Relaxed crystal structures

KCuS (Cmcm), relaxed in r2SCAN+rVV10:
{"group": "Cmcm", "cell": {"a": 6.346, "b": 7.851, "c": 5.806}, "sites": [["K", "4c", 0, 0.3721, 0.25], ["Cu", "4a", 0, 0, 0], ["S", "4c", 0, 0.8002, 0.25]]}

TlCuS (Cmcm), relaxed in r2SCAN+rVV10:
{"group": "Cmcm", "cell": {"a": 4.567, "b": 12.587, "c": 5.087}, "sites": [["Tl", "4c", 0, 0.3713, 0.25], ["Cu", "4a", 0, 0, 0], ["S", "4c", 0, 0.1376, 0.25]]}

TlCuS (Pnma), relaxed in r2SCAN+rVV10:
{"group": "Pnma", "cell": {"a": 9.632, "b": 3.919, "c": 6.638}, "sites": [["Tl", "4c", 0.0019, 0.25, 0.2286], ["Cu", "4c", 0.2611, 0.25, 0.9209], ["S", "4c", 0.219, 0.25, 0.5859]]}

KCuSe (Pnma), relaxed in r2SCAN+rVV10:
{"group": "Pnma", "cell": {"a": 13.758, "b": 4.131, "c": 5.547}, "sites": [["Cu", "4c", 0.9677, 0.25, 0.0898], ["K", "4c", 0.8517, 0.25, 0.6241], ["Se", "4c", 0.1145, 0.25, 0.831]]}

KCuSe (Pnma), relaxed in r2SCAN+rVV10:
{"group": "Pnma", "cell": {"a": 6.325, "b": 4.103, "c": 11.583}, "sites": [["Cu", "4c", 0.0802, 0.25, 0.963], ["K", "4c", 0.1062, 0.25, 0.6557], ["Se", "4c", 0.8011, 0.25, 0.1181]]}

RbCuSe (Pnma), relaxed in r2SCAN+rVV10:
{"group": "Pnma", "cell": {"a": 6.319, "b": 4.124, "c": 12.405}, "sites": [["Cu", "4c", 0.0775, 0.25, 0.9629], ["Rb", "4c", 0.1139, 0.25, 0.6561], ["Se", "4c", 0.8215, 0.25, 0.1178]]}

RbCuSe (Pnma), relaxed in PBEsol:
{"group": "Pnma", "cell": {"a": 6.432, "b": 4.11, "c": 12.255}, "sites": [["Cu", "4c", 0.0745, 0.25, 0.9619], ["Rb", "4c", 0.1061, 0.25, 0.6552], ["Se", "4c", 0.8209, 0.25, 0.117]]}

TlCuS (Pnma), relaxed in r2SCAN+rVV10:
{"group": "Pnma", "cell": {"a": 12.222, "b": 3.966, "c": 5.56}, "sites": [["Cu", "4c", 0.9389, 0.25, -0.0075], ["Tl", "4c", 0.8682, 0.25, 0.5129], ["S", "4c", 0.1359, 0.25, 0.9138]]}

CsCuS (Pnma), relaxed in r2SCAN+rVV10:
{"group": "Pnma", "cell": {"a": 6.421, "b": 3.989, "c": 12.581}, "sites": [["Cu", "4c", 0.0768, 0.25, 0.957], ["Cs", "4c", 0.1033, 0.25, 0.6574], ["S", "4c", 0.8422, 0.25, 0.1123]]}

RbCuSe (Pnma), relaxed in r2SCAN+rVV10:
{"group": "Pnma", "cell": {"a": 14.034, "b": 4.154, "c": 5.9}, "sites": [["Cu", "4c", 0.9668, 0.25, 0.0813], ["Rb", "4c", 0.8537, 0.25, 0.6189], ["Se", "4c", 0.1108, 0.25, 0.8362]]}

RbCuSe (Cmcm), relaxed in r2SCAN+rVV10:
{"group": "Cmcm", "cell": {"a": 5.096, "b": 14.966, "c": 4.998}, "sites": [["Rb", "4c", 0, 0.3554, 0.25], ["Cu", "4a", 0, 0, 0], ["Se", "4c", 0, 0.1264, 0.25]]}

RbCuSe (Pnma), relaxed in r2SCAN+rVV10:
{"group": "Pnma", "cell": {"a": 9.804, "b": 4.98, "c": 7.821}, "sites": [["Cu", "4a", 0, 0, 0], ["Rb", "4c", 0.1746, 0.25, 0.6437], ["Se", "4c", 0.0727, 0.25, 0.2245]]}
